Relaxed structures: Sr2CdBi2

In Sr2CdBi2, every Sr atom was replaced by Ca, Ba or Eu. Each began in the structure of Sr2CdBi2, and the atoms and the lattice relaxed within its symmetry.

Sr2CdBi2 (Cmc21), relaxed in HSE12s (our DFT code):
{"group": "Cmc2_1", "cell": {"a": 4.876, "b": 18.285, "c": 8.05}, "sites": [["Bi", "4a", 0, 0.1735, 0.2577], ["Bi", "4a", 0, 0.4321, 0.2844], ["Cd", "4a", 0, 0.4067, 0.6607], ["Sr", "4a", 0, 0.0257, 0.4993], ["Sr", "4a", 0, 0.2024, 0.8352]]}

Sr2CdBi2 (Cmc21), relaxed in WC (SIESTA):
{"group": "Cmc2_1", "cell": {"a": 4.859, "b": 18.105, "c": 7.658}, "sites": [["Bi", "4a", 0, 0.1739, 0.2739], ["Bi", "4a", 0, 0.4288, 0.2748], ["Cd", "4a", 0, 0.4059, 0.6658], ["Sr", "4a", 0, 0.0196, 0.4982], ["Sr", "4a", 0, 0.2025, 0.8246]]}

Ca2CdBi2 (Cmc21), relaxed in HSE12s (our DFT code):
{"group": "Cmc2_1", "cell": {"a": 4.744, "b": 17.854, "c": 7.506}, "sites": [["Bi", "4a", 0, 0.179, 0.2172], ["Bi", "4a", 0, 0.4312, 0.2276], ["Ca", "4a", 0, 0.0226, 0.0061], ["Ca", "4a", 0, 0.1979, 0.6774], ["Cd", "4a", 0, 0.4022, 0.8343]]}

Ba2CdBi2 (Cmc21), relaxed in PBEsol (our DFT code):
{"group": "Cmc2_1", "cell": {"a": 4.975, "b": 18.418, "c": 8.388}, "sites": [["Ba", "4a", 0, 0.0283, 0.5049], ["Ba", "4a", 0, 0.2069, 0.8362], ["Bi", "4a", 0, 0.1699, 0.2427], ["Bi", "4a", 0, 0.4328, 0.2943], ["Cd", "4a", 0, 0.4096, 0.6594]]}

Ba2CdBi2 (Cmc21), relaxed in HSE12s (our DFT code):
{"group": "Cmc2_1", "cell": {"a": 5.015, "b": 18.732, "c": 8.59}, "sites": [["Ba", "4a", 0, 0.0301, 0.5043], ["Ba", "4a", 0, 0.2059, 0.8392], ["Bi", "4a", 0, 0.1695, 0.24], ["Bi", "4a", 0, 0.4346, 0.2964], ["Cd", "4a", 0, 0.4092, 0.6575]]}

Ba2CdBi2 (Cmc21), relaxed in WC (SIESTA):
{"group": "Cmc2_1", "cell": {"a": 4.967, "b": 18.435, "c": 8.277}, "sites": [["Ba", "4a", 0, 0.0261, 0.5038], ["Ba", "4a", 0, 0.2075, 0.8378], ["Bi", "4a", 0, 0.1695, 0.2487], ["Bi", "4a", 0, 0.4305, 0.2891], ["Cd", "4a", 0, 0.4094, 0.658]]}

Eu2CdBi2 (Cmc21), spin-polarized, relaxed in r2SCAN (our DFT code):
{"group": "Cmc2_1", "cell": {"a": 4.865, "b": 18.081, "c": 7.613}, "sites": [["Bi", "4a", 0, 0.1754, 0.2244], ["Bi", "4a", 0, 0.4299, 0.2251], ["Cd", "4a", 0, 0.4045, 0.8318], ["Eu", "4a", 0, 0.0198, 0.0015], ["Eu", "4a", 0, 0.2004, 0.6799]]}

Eu2CdBi2 (Cmc21), spin-polarized, relaxed in HSE06 (our DFT code) (doubtful: it relaxed to a cell whose proportions differ from the given one's by over 8%):
{"group": "Cmc2_1", "cell": {"a": 4.862, "b": 18.153, "c": 7.866}, "sites": [["Bi", "4a", 0, 0.1746, 0.2648], ["Bi", "4a", 0, 0.4313, 0.2802], ["Cd", "4a", 0, 0.4058, 0.6631], ["Eu", "4a", 0, 0.0236, 0.498], ["Eu", "4a", 0, 0.2018, 0.8314]]}

Eu2CdBi2 (Cmc21), spin-polarized, relaxed in HSE12s (our DFT code) (doubtful: it relaxed to a cell whose proportions differ from the given one's by over 8%):
{"group": "Cmc2_1", "cell": {"a": 4.867, "b": 18.195, "c": 7.955}, "sites": [["Bi", "4a", 0, 0.1742, 0.2392], ["Bi", "4a", 0, 0.4318, 0.2176], ["Cd", "4a", 0, 0.4063, 0.8381], ["Eu", "4a", 0, 0.0249, 0.0014], ["Eu", "4a", 0, 0.2021, 0.6664]]}

Ca2CdBi2 (Cmc21), held on the lattice of Sr2CdBi2, relaxed in PBEsol (our DFT code):
{"group": "Cmc2_1", "cell": {"a": 4.865, "b": 18.037, "c": 7.777}, "sites": [["Bi", "4a", 0, 0.1757, 0.2316], ["Bi", "4a", 0, 0.43, 0.2249], ["Ca", "4a", 0, 0.023, 0.0058], ["Ca", "4a", 0, 0.2, 0.6621], ["Cd", "4a", 0, 0.4067, 0.8382]]}

Ca2CdBi2 (Cmc21), held on the lattice of Sr2CdBi2, relaxed in r2SCAN (our DFT code):
{"group": "Cmc2_1", "cell": {"a": 4.88, "b": 18.267, "c": 8.019}, "sites": [["Bi", "4a", 0, 0.1761, 0.2389], ["Bi", "4a", 0, 0.432, 0.2206], ["Ca", "4a", 0, 0.0271, 0.008], ["Ca", "4a", 0, 0.1996, 0.6536], ["Cd", "4a", 0, 0.407, 0.8416]]}

Ca2CdBi2 (Cmc21), held on the lattice of Sr2CdBi2, relaxed in HSE06 (our DFT code):
{"group": "Cmc2_1", "cell": {"a": 4.883, "b": 18.261, "c": 8.019}, "sites": [["Bi", "4a", 0, 0.1762, 0.2387], ["Bi", "4a", 0, 0.4322, 0.2206], ["Ca", "4a", 0, 0.0271, 0.008], ["Ca", "4a", 0, 0.1992, 0.6538], ["Cd", "4a", 0, 0.4062, 0.8415]]}

Ca2CdBi2 (Cmc21), held on the lattice of Sr2CdBi2, relaxed in HSE12s (our DFT code):
{"group": "Cmc2_1", "cell": {"a": 4.882, "b": 18.272, "c": 8.042}, "sites": [["Bi", "4a", 0, 0.1762, 0.2399], ["Bi", "4a", 0, 0.4326, 0.2198], ["Ca", "4a", 0, 0.0277, 0.0079], ["Ca", "4a", 0, 0.1992, 0.6535], ["Cd", "4a", 0, 0.4062, 0.8416]]}
